Relaxed structures from a DFT study of one Au atom on free-standing monolayer 1H-MoS2 with one S vacancy in the upper face, at 6% biaxial tension

They can include metastable forms and reference structures, such as a clean host or a free molecule. Learned potentials proposed many of the starting structures, and made any amorphous part.

A slab (AuMo27S53, net moment 1 μB), relaxed in r2SCAN+rVV10:
81
Lattice="15.1323 8.7367 0 -15.1323 8.7367 0 0 0 17" pbc="T T F"
S -11.732 8.717 6.833
S -8.39 8.711 6.847
S 8.383 8.711 6.847
S 11.725 8.717 6.833
S -1.676 14.52 6.847
S 1.669 14.52 6.847
S -1.697 2.918 6.85
S 1.69 2.918 6.85
S -6.728 5.803 6.852
S -3.368 5.809 6.856
S -0.004 5.812 6.862
S 3.361 5.809 6.856
S 6.72 5.803 6.852
S -5.041 8.715 6.852
S -1.683 8.717 6.857
S 1.675 8.717 6.857
S 5.034 8.715 6.852
S -10.08 11.63 6.858
S -6.724 11.626 6.85
S -3.366 11.622 6.854
S -0.004 11.621 6.865
S 3.359 11.622 6.854
S 6.717 11.626 6.85
S 10.072 11.63 6.858
S -5.047 14.538 6.856
S 5.039 14.538 6.856
S -0.004 17.46 6.978
Mo -13.343 9.721 8.334
Mo 13.336 9.721 8.334
Mo -3.379 3.874 8.362
Mo -0.004 3.878 8.363
Mo 3.372 3.873 8.362
Mo -8.403 6.775 8.351
Mo -5.048 6.776 8.355
Mo -1.685 6.781 8.358
Mo 1.678 6.781 8.358
Mo 5.04 6.776 8.355
Mo 8.396 6.775 8.351
Mo -10.06 9.678 8.354
Mo -6.719 9.685 8.353
Mo -3.365 9.686 8.357
Mo -0.004 9.684 8.362
Mo 3.357 9.686 8.357
Mo 6.712 9.685 8.353
Mo 10.052 9.678 8.354
Mo -8.402 12.6 8.352
Mo -5.048 12.593 8.353
Mo -1.692 12.586 8.365
Mo 1.684 12.586 8.365
Mo 5.041 12.593 8.353
Mo 8.394 12.6 8.352
Mo -0.004 15.429 8.369
Mo -3.361 15.51 8.352
Mo 3.353 15.51 8.352
S -1.699 2.893 9.846
S 1.692 2.893 9.846
S -5.048 14.538 9.847
S 5.04 14.538 9.847
S -6.731 5.803 9.854
S -3.372 5.813 9.858
S -0.004 5.815 9.859
S 3.364 5.813 9.858
S 6.723 5.803 9.854
S -11.741 8.71 9.851
S -8.389 8.712 9.856
S -5.044 8.714 9.856
S -1.687 8.717 9.861
S 1.679 8.717 9.861
S 5.037 8.714 9.856
S 8.381 8.712 9.856
S 11.733 8.71 9.851
S -10.076 11.627 9.851
S -6.725 11.626 9.855
S -3.375 11.62 9.859
S -0.004 11.618 9.861
S 3.368 11.62 9.859
S 6.718 11.626 9.855
S 10.069 11.627 9.851
S -1.692 14.532 9.858
S 1.684 14.532 9.858
Au -0.004 0.001 10.167

A slab (AuMo27S53, net moment 1 μB), relaxed in r2SCAN+rVV10:
81
Lattice="15.1323 8.7367 0 -15.1323 8.7367 0 0 0 17" pbc="T T F"
Au 12.358 7.134 6.142
S -5.059 2.946 7.846
S 5.055 2.918 7.849
S -1.701 3.007 7.812
S 1.698 2.98 7.804
S -6.721 5.833 7.849
S 3.371 5.845 7.844
S 6.719 5.823 7.85
S -3.368 5.858 7.846
S -11.703 8.717 7.805
S -8.385 8.733 7.844
S -1.679 8.738 7.848
S 1.691 8.736 7.85
S 5.043 8.735 7.85
S 8.375 8.735 7.84
S 11.739 8.761 7.806
S -6.73 11.644 7.85
S -3.38 11.622 7.841
S 0.022 11.62 7.847
S 3.389 11.628 7.847
S 6.727 11.65 7.847
S -1.675 14.522 7.807
S 1.753 14.497 7.813
S -10.065 5.816 7.854
S 0.005 5.849 7.854
S 10.069 5.813 7.857
S -5.046 8.737 7.85
S 0.001 0 8.042
Mo 1.805 1.042 9.255
Mo -1.782 1.1 9.271
Mo -6.729 3.895 9.347
Mo -3.369 3.927 9.346
Mo -0.001 3.906 9.346
Mo 3.37 3.909 9.341
Mo -11.75 6.783 9.347
Mo 8.393 6.795 9.348
Mo -10.062 9.7 9.342
Mo -3.365 9.702 9.349
Mo 0.009 9.698 9.348
Mo 6.719 9.708 9.349
Mo 10.045 9.723 9.322
Mo -5.051 12.607 9.348
Mo -1.689 12.574 9.323
Mo 1.716 12.592 9.348
Mo 0.062 15.38 9.272
Mo 6.729 3.885 9.351
Mo -8.391 6.798 9.352
Mo -5.045 6.806 9.355
Mo -1.683 6.811 9.351
Mo 1.692 6.808 9.351
Mo 5.046 6.799 9.353
Mo 11.75 6.784 9.36
Mo -6.722 9.707 9.353
Mo 3.372 9.702 9.355
Mo 5.057 12.61 9.351
S -5.052 2.919 10.836
S -1.676 2.944 10.842
S 1.684 2.904 10.821
S 5.044 2.912 10.84
S -10.073 5.822 10.847
S 0.005 5.839 10.846
S 10.08 5.82 10.849
S -11.775 8.743 10.822
S 8.397 8.744 10.846
S 11.769 8.77 10.799
S -3.362 11.637 10.846
S 0.002 11.638 10.837
S -1.653 14.544 10.8
S 1.712 14.55 10.844
S -6.721 5.828 10.856
S -3.365 5.847 10.857
S 3.368 5.833 10.854
S 6.723 5.825 10.855
S -8.397 8.737 10.854
S -5.043 8.741 10.856
S -1.678 8.741 10.854
S 1.687 8.738 10.856
S 5.049 8.735 10.856
S -6.727 11.647 10.855
S 3.381 11.635 10.858
S 6.732 11.649 10.853

A slab (AuMo27S53, net moment 1 μB), relaxed in r2SCAN+rVV10:
81
Lattice="15.1323 8.7367 0 -15.1323 8.7367 0 0 0 17" pbc="T T F"
Au 0.014 17.431 6.03
S -1.675 2.955 7.942
S 1.715 2.955 7.941
S -11.686 8.712 7.928
S 11.726 8.712 7.928
S -1.685 14.511 7.939
S 1.724 14.511 7.939
S -6.701 5.811 7.96
S -3.348 5.832 7.96
S 0.02 5.829 7.971
S 3.387 5.832 7.959
S 6.741 5.811 7.96
S -8.361 8.718 7.956
S -5.021 8.725 7.962
S -1.661 8.73 7.964
S 1.701 8.73 7.964
S 5.06 8.725 7.962
S 8.401 8.718 7.956
S -10.058 11.64 7.965
S -6.706 11.633 7.959
S -3.353 11.623 7.961
S 0.02 11.629 7.972
S 3.393 11.623 7.96
S 6.745 11.633 7.959
S 10.097 11.64 7.965
S -5.033 14.541 7.966
S 5.073 14.541 7.966
S -15.113 8.728 8.277
Mo -13.274 9.761 9.407
Mo 13.313 9.761 9.408
Mo 0.02 15.375 9.431
Mo -3.35 3.898 9.46
Mo 0.02 3.891 9.469
Mo 3.39 3.898 9.46
Mo -8.374 6.781 9.46
Mo -5.025 6.787 9.464
Mo -1.665 6.797 9.465
Mo 1.705 6.797 9.465
Mo 5.065 6.787 9.464
Mo 8.413 6.781 9.46
Mo -10.037 9.681 9.458
Mo -6.698 9.694 9.463
Mo -3.344 9.694 9.466
Mo 0.02 9.694 9.467
Mo 3.384 9.694 9.466
Mo 6.738 9.694 9.463
Mo 10.076 9.681 9.458
Mo -8.382 12.608 9.46
Mo -5.03 12.597 9.461
Mo -1.68 12.591 9.465
Mo 1.72 12.591 9.465
Mo 5.07 12.597 9.461
Mo 8.422 12.608 9.46
Mo -3.348 15.514 9.461
Mo 3.388 15.514 9.461
S -1.674 2.908 10.95
S 1.713 2.907 10.95
S -6.703 5.81 10.965
S -3.348 5.827 10.966
S 0.02 5.83 10.963
S 3.387 5.827 10.966
S 6.743 5.809 10.965
S -11.727 8.714 10.958
S -8.368 8.719 10.965
S -5.023 8.724 10.967
S -1.663 8.73 10.97
S 1.702 8.73 10.97
S 5.062 8.724 10.967
S 8.407 8.719 10.965
S 11.766 8.714 10.959
S -10.063 11.636 10.953
S -6.707 11.634 10.965
S -3.354 11.627 10.968
S 0.02 11.634 10.962
S 3.393 11.628 10.968
S 6.747 11.634 10.965
S 10.102 11.636 10.954
S -5.032 14.543 10.954
S -1.671 14.543 10.963
S 1.711 14.544 10.963
S 5.072 14.543 10.954

A slab (AuMo27S53, net moment 1 μB), relaxed in r2SCAN+rVV10:
81
Lattice="15.1323 8.7367 0 -15.1323 8.7367 0 0 0 17" pbc="T T F"
S -1.705 2.948 6.833
S -3.371 5.845 6.848
S 11.74 8.735 6.85
S 3.376 11.632 6.847
S -1.698 14.537 6.849
S 1.7 14.523 6.832
S -5.054 2.922 6.858
S 1.702 2.913 6.85
S 5.048 2.915 6.869
S -10.088 5.827 6.857
S -6.728 5.83 6.851
S 0.002 5.824 6.857
S 3.367 5.826 6.857
S 6.724 5.821 6.859
S 10.08 5.82 6.861
S -8.404 8.74 6.857
S -5.049 8.743 6.853
S -1.683 8.738 6.852
S 1.684 8.732 6.851
S 5.047 8.73 6.853
S 8.4 8.735 6.856
S -11.759 8.755 6.85
S -3.368 11.644 6.856
S 0.003 11.636 6.857
S 6.725 11.647 6.852
S -6.73 11.65 6.859
S 15.125 8.733 6.979
Mo -1.768 1.052 8.334
Mo 0.027 15.417 8.333
Mo 1.748 1.01 8.373
Mo -6.732 3.89 8.353
Mo -3.373 3.915 8.354
Mo 0.001 3.878 8.353
Mo 3.369 3.894 8.368
Mo 6.726 3.884 8.364
Mo -11.773 6.799 8.353
Mo -8.403 6.797 8.355
Mo -5.049 6.805 8.354
Mo -1.687 6.801 8.352
Mo 1.685 6.798 8.354
Mo 5.045 6.793 8.359
Mo 8.4 6.792 8.358
Mo 11.755 6.788 8.362
Mo -10.076 9.708 8.368
Mo -6.727 9.709 8.359
Mo -3.366 9.706 8.355
Mo 0.002 9.699 8.352
Mo 3.368 9.699 8.353
Mo 6.723 9.706 8.355
Mo 10.071 9.713 8.362
Mo -5.051 12.616 8.358
Mo -1.686 12.602 8.362
Mo 1.703 12.595 8.353
Mo 5.046 12.613 8.352
S -10.088 5.824 9.848
S 0 5.825 9.848
S 11.761 8.749 9.845
S -1.676 14.548 9.845
S -5.053 2.926 9.851
S -1.696 2.944 9.852
S 1.682 2.921 9.861
S 5.052 2.917 9.865
S -6.727 5.829 9.856
S -3.372 5.845 9.856
S 3.364 5.835 9.861
S 6.724 5.826 9.863
S 10.078 5.819 9.859
S -11.763 8.733 9.861
S -8.397 8.733 9.862
S -5.046 8.741 9.857
S -1.681 8.735 9.854
S 1.684 8.734 9.855
S 5.046 8.734 9.857
S 8.396 8.736 9.858
S -6.726 11.647 9.863
S -3.369 11.64 9.858
S 0.007 11.635 9.851
S 3.376 11.632 9.856
S 6.724 11.65 9.854
S 1.701 14.534 9.851
Au 15.11 8.724 10.167

A slab (AuMo27S53, net moment 1 μB), relaxed in r2SCAN+rVV10:
81
Lattice="15.1323 8.7367 0 -15.1323 8.7367 0 0 0 17" pbc="T T F"
Au 15.111 8.725 6.832
S -1.696 2.945 7.15
S 1.682 2.921 7.14
S 5.053 2.918 7.137
S -6.728 5.828 7.147
S -3.372 5.845 7.146
S 3.364 5.835 7.141
S 6.724 5.826 7.14
S 10.078 5.819 7.142
S -11.761 8.733 7.14
S -8.397 8.733 7.141
S -5.046 8.74 7.145
S -1.681 8.735 7.148
S 1.684 8.733 7.147
S 5.046 8.734 7.146
S 8.395 8.737 7.144
S -6.725 11.647 7.139
S -3.369 11.639 7.143
S 3.375 11.631 7.147
S 6.723 11.65 7.149
S 1.702 14.533 7.149
S -5.054 2.927 7.151
S -10.088 5.824 7.155
S 0 5.825 7.154
S 11.76 8.749 7.155
S 0.008 11.634 7.151
S -1.676 14.547 7.155
Mo 1.749 1.01 8.628
Mo -3.374 3.915 8.649
Mo 0.001 3.878 8.648
Mo 3.37 3.894 8.633
Mo 6.727 3.884 8.638
Mo -11.773 6.799 8.649
Mo -8.404 6.797 8.648
Mo -5.05 6.804 8.649
Mo 1.685 6.797 8.648
Mo 5.045 6.793 8.644
Mo 8.4 6.792 8.644
Mo 11.756 6.788 8.638
Mo -10.076 9.708 8.634
Mo -6.727 9.709 8.644
Mo -3.366 9.706 8.647
Mo 0.003 9.698 8.65
Mo 3.368 9.699 8.65
Mo 6.723 9.706 8.648
Mo 10.071 9.713 8.64
Mo -5.051 12.616 8.643
Mo -1.685 12.602 8.639
Mo 1.703 12.595 8.649
Mo -1.769 1.052 8.666
Mo -6.733 3.89 8.651
Mo -1.687 6.8 8.651
Mo 5.045 12.613 8.652
Mo 0.027 15.417 8.666
S 15.124 8.732 10.019
S -5.054 2.922 10.145
S 5.049 2.915 10.133
S -10.088 5.827 10.146
S 0.002 5.824 10.145
S 3.367 5.825 10.145
S 6.725 5.821 10.144
S 10.081 5.82 10.14
S -8.405 8.74 10.145
S -5.049 8.744 10.149
S 5.048 8.73 10.15
S 8.401 8.735 10.146
S -3.367 11.645 10.145
S 0.003 11.636 10.144
S -6.729 11.65 10.143
S -1.705 2.947 10.168
S 1.702 2.913 10.151
S -6.729 5.83 10.152
S -3.371 5.844 10.155
S -1.683 8.737 10.15
S 1.684 8.731 10.152
S 11.74 8.735 10.152
S -11.759 8.755 10.152
S 3.375 11.633 10.156
S 6.725 11.647 10.151
S -1.698 14.537 10.151
S 1.699 14.524 10.168

A slab (AuMo27S53, net moment 1 μB), relaxed in r2SCAN+rVV10:
81
Lattice="15.1323 8.7367 0 -15.1323 8.7367 0 0 0 17" pbc="T T F"
S 8.209 8.589 6.949
S 11.499 8.649 6.871
S -1.722 3.227 7.026
S 6.654 5.743 7.014
S -10 5.781 7.045
S -6.66 5.794 7.038
S 3.353 5.836 7.034
S -3.329 6.109 6.983
S -11.668 8.7 7.036
S -8.341 8.691 7.023
S 5.013 8.705 7.023
S -5.036 8.789 7.035
S -1.634 8.848 7.044
S 1.706 8.777 7.04
S -10.098 11.607 7.044
S -6.759 11.608 7.02
S -3.374 11.635 7.036
S 3.456 11.609 7.033
S 6.805 11.63 7.03
S -1.674 14.446 7.04
S -5.144 14.45 7.004
S 1.804 14.461 7.046
S -4.863 2.851 7.083
S 1.688 2.929 7.065
S 0.034 5.945 7.056
S 0.061 11.665 7.073
Au 13.709 8.465 7.788
Mo -3.025 1.802 8.5
Mo -6.647 3.857 8.534
Mo 3.37 3.91 8.539
Mo -3.301 4.338 8.547
Mo -11.66 6.739 8.546
Mo 8.304 6.704 8.516
Mo -8.326 6.761 8.538
Mo 5.024 6.765 8.531
Mo -5.022 6.878 8.546
Mo 9.773 9.465 8.508
Mo -9.994 9.646 8.534
Mo -6.718 9.702 8.536
Mo -3.354 9.746 8.547
Mo 3.394 9.696 8.542
Mo 6.69 9.657 8.518
Mo -8.432 12.57 8.532
Mo -5.096 12.564 8.529
Mo 5.133 12.573 8.539
Mo -3.497 15.383 8.496
Mo 0.044 4.035 8.557
Mo 1.714 6.863 8.551
Mo -1.655 6.955 8.556
Mo -13.146 9.768 8.615
Mo 0.049 9.753 8.56
Mo -1.699 12.569 8.555
Mo 1.822 12.559 8.565
Mo 0.166 15.14 8.648
S -14.982 8.662 9.519
S -4.878 2.829 9.976
S -1.732 3.176 10.042
S -9.986 5.777 10.039
S -6.665 5.787 10.04
S 3.37 5.837 10.048
S 6.668 5.751 10.036
S 11.494 8.646 10.003
S -8.339 8.692 10.049
S 5.032 8.702 10.038
S -10.083 11.61 10.029
S -6.757 11.617 10.044
S 6.812 11.618 10.03
S -5.131 14.476 10.023
S 1.705 2.985 10.061
S 0.036 5.948 10.054
S -3.337 6.103 10.121
S 8.22 8.602 10.075
S -11.596 8.682 10.079
S -5.044 8.792 10.052
S -1.643 8.849 10.066
S 1.719 8.775 10.063
S -3.393 11.64 10.053
S 3.479 11.597 10.063
S 0.057 11.663 10.053
S 1.891 14.424 10.129
S -1.753 14.473 10.053

A slab (AuMo27S53, net moment 1 μB), relaxed in r2SCAN+rVV10:
81
Lattice="15.1323 8.7367 0 -15.1323 8.7367 0 0 0 17" pbc="T T F"
S -3.328 6.047 6.939
S 8.227 8.587 6.939
S -11.649 8.68 6.943
S 1.786 14.476 6.943
S 1.69 2.933 6.952
S -1.696 3.146 6.982
S 6.659 5.736 6.981
S -6.662 5.762 7.01
S 3.358 5.815 6.978
S 0.035 5.933 6.98
S 11.556 8.625 6.983
S -8.359 8.675 6.99
S 5.018 8.706 6.995
S -5.036 8.767 6.995
S -1.643 8.83 6.981
S 1.709 8.776 6.981
S -10.089 11.589 6.982
S -6.751 11.597 6.98
S -3.362 11.649 6.978
S 3.436 11.629 6.99
S 6.807 11.616 7.01
S 0.047 11.671 6.982
S -5.126 14.468 6.98
S -1.699 14.534 6.952
S 5.119 14.512 6.996
S 0.164 17.372 7.045
S 10.291 11.526 7.062
Mo -13.293 9.676 8.395
Mo 0.102 15.401 8.394
Mo 3.369 3.862 8.473
Mo 0.066 4.004 8.466
Mo -3.265 4.258 8.501
Mo -8.345 6.746 8.501
Mo 8.304 6.694 8.492
Mo -5.014 6.845 8.504
Mo 1.709 6.847 8.484
Mo 5.017 6.75 8.49
Mo -1.65 6.926 8.492
Mo 9.808 9.426 8.502
Mo -10.039 9.643 8.488
Mo 6.693 9.648 8.504
Mo -6.723 9.686 8.496
Mo -3.343 9.745 8.49
Mo 3.378 9.707 8.496
Mo 0.039 9.757 8.487
Mo 12.173 10.44 8.508
Mo -8.435 12.552 8.487
Mo -5.08 12.561 8.484
Mo -1.665 12.616 8.473
Mo 1.757 12.601 8.488
Mo 5.113 12.582 8.501
Mo 8.501 12.559 8.507
Mo -3.44 15.403 8.466
Mo 3.427 15.489 8.483
Au 14.513 9.088 9.557
S 1.701 2.862 9.936
S 10.307 11.518 9.947
S -1.633 14.561 9.936
S -1.658 3.127 10.025
S 6.657 5.731 9.999
S -6.663 5.766 10
S 3.35 5.802 9.984
S 0.044 5.914 9.982
S 11.594 8.6 10.024
S -11.735 8.686 9.973
S -8.371 8.684 10.002
S 5.011 8.698 10
S -5.032 8.776 10
S -1.64 8.834 9.999
S 1.702 8.77 9.998
S -10.103 11.592 9.981
S -6.749 11.605 9.998
S 3.421 11.635 10.002
S 6.802 11.615 10
S -3.355 11.663 9.984
S 0.037 11.682 9.981
S -5.105 14.468 9.983
S 1.738 14.547 9.973
S 5.099 14.524 9.996
S -3.316 6.052 10.061
S 8.229 8.573 10.062

A slab (AuMo27S53, net moment 1 μB), relaxed in r2SCAN+rVV10:
81
Lattice="15.1323 8.7367 0 -15.1323 8.7367 0 0 0 17" pbc="T T F"
Au 0.014 17.46 6.833
S -1.69 2.92 7.139
S 1.687 2.943 7.148
S 5.044 2.925 7.149
S -6.732 5.825 7.138
S -3.372 5.835 7.139
S 3.363 5.844 7.144
S 6.719 5.827 7.145
S -8.404 8.735 7.142
S -5.055 8.733 7.143
S -1.692 8.733 7.145
S 1.673 8.734 7.146
S 5.037 8.739 7.143
S 8.389 8.732 7.139
S 11.754 8.732 7.139
S -6.732 11.649 7.146
S -3.384 11.63 7.144
S -0.015 11.634 7.149
S 3.361 11.639 7.142
S 6.717 11.646 7.138
S 10.072 11.653 7.135
S -1.71 14.533 7.149
S 5.046 14.555 7.141
S -0.008 5.824 7.152
S 10.079 5.823 7.152
S -11.769 8.747 7.154
S 1.668 14.547 7.155
Mo -3.377 3.893 8.632
Mo -0.01 3.877 8.647
Mo 3.365 3.913 8.647
Mo 6.723 3.889 8.648
Mo -8.408 6.79 8.642
Mo -5.053 6.792 8.642
Mo -1.693 6.797 8.646
Mo 1.678 6.8 8.649
Mo 5.041 6.803 8.647
Mo 8.395 6.796 8.646
Mo 11.765 6.798 8.647
Mo -10.079 9.711 8.638
Mo -6.731 9.705 8.645
Mo -3.376 9.698 8.647
Mo -0.011 9.698 8.648
Mo 3.357 9.705 8.645
Mo 6.719 9.708 8.642
Mo 10.068 9.707 8.632
Mo 13.375 9.746 8.627
Mo -5.054 12.612 8.649
Mo -1.712 12.594 8.647
Mo 1.678 12.602 8.639
Mo 5.043 12.615 8.642
Mo 8.397 12.62 8.636
Mo 3.369 15.523 8.637
Mo 1.759 1.051 8.665
Mo -0.035 15.416 8.667
S -0.001 17.468 10.021
S 5.045 2.92 10.142
S -6.732 5.82 10.142
S -3.375 5.825 10.143
S -0.01 5.823 10.143
S 6.72 5.829 10.149
S 10.079 5.826 10.143
S -11.749 8.734 10.15
S -8.409 8.734 10.144
S -5.056 8.729 10.147
S -1.693 8.731 10.149
S 1.675 8.736 10.149
S 5.04 8.742 10.147
S 8.396 8.739 10.143
S 11.75 8.754 10.15
S -6.733 11.646 10.148
S -0.011 11.635 10.143
S 3.36 11.643 10.145
S 6.721 11.649 10.142
S 10.076 11.651 10.132
S 5.044 14.556 10.139
S -1.711 2.912 10.15
S 1.696 2.946 10.167
S 3.362 5.843 10.153
S -3.385 11.632 10.153
S -1.709 14.523 10.167
S 1.69 14.536 10.151

A slab (Mo27S53), relaxed in r2SCAN+rVV10:
80
Lattice="15.1323 8.7367 0 -15.1323 8.7367 0 0 0 17" pbc="T T F"
S -1.704 2.979 6.988
S 1.697 2.979 6.988
S -6.725 5.801 7.016
S -3.376 5.833 7.015
S -0.004 5.835 7.027
S 3.368 5.833 7.015
S 6.718 5.801 7.016
S -11.684 8.693 6.971
S -8.377 8.706 7.011
S -5.045 8.716 7.019
S -1.686 8.721 7.021
S 1.679 8.721 7.021
S 5.037 8.716 7.019
S 8.37 8.706 7.011
S 11.676 8.694 6.971
S -10.077 11.634 7.021
S -6.729 11.622 7.016
S -3.379 11.607 7.015
S -0.004 11.606 7.027
S 3.372 11.607 7.015
S 6.722 11.622 7.016
S 10.07 11.634 7.021
S -5.061 14.526 7.02
S -1.716 14.477 6.985
S 1.709 14.477 6.985
S 5.053 14.526 7.02
S -0.004 17.464 7.337
Mo -13.271 9.772 8.435
Mo 13.263 9.772 8.434
Mo -3.378 3.901 8.515
Mo -0.004 3.896 8.519
Mo 3.37 3.9 8.515
Mo -8.396 6.771 8.516
Mo -5.051 6.781 8.522
Mo -1.692 6.793 8.522
Mo 1.685 6.793 8.522
Mo 5.043 6.781 8.522
Mo 8.389 6.771 8.516
Mo -10.051 9.67 8.511
Mo -6.72 9.684 8.521
Mo -3.369 9.682 8.524
Mo -0.004 9.68 8.525
Mo 3.361 9.682 8.524
Mo 6.713 9.684 8.521
Mo 10.044 9.67 8.511
Mo -8.404 12.599 8.517
Mo -5.053 12.584 8.517
Mo -1.704 12.568 8.521
Mo 1.697 12.568 8.521
Mo 5.046 12.584 8.518
Mo 8.397 12.599 8.517
Mo -0.004 15.353 8.452
Mo -3.372 15.496 8.509
Mo 3.364 15.496 8.509
S -1.7 2.906 9.996
S 1.693 2.906 9.997
S -6.728 5.8 10.022
S -3.374 5.823 10.025
S -0.004 5.826 10.016
S 3.367 5.823 10.025
S 6.721 5.8 10.022
S -11.749 8.708 10
S -8.389 8.708 10.021
S -5.047 8.715 10.026
S -1.687 8.721 10.029
S 1.68 8.721 10.029
S 5.04 8.715 10.026
S 8.382 8.708 10.021
S 11.742 8.708 10
S -10.085 11.627 10.007
S -6.73 11.624 10.023
S -3.378 11.614 10.026
S -0.004 11.617 10.019
S 3.371 11.614 10.026
S 6.723 11.624 10.023
S 10.078 11.627 10.007
S -5.05 14.532 10.007
S -1.679 14.525 10.002
S 1.672 14.525 10.002
S 5.043 14.532 10.007
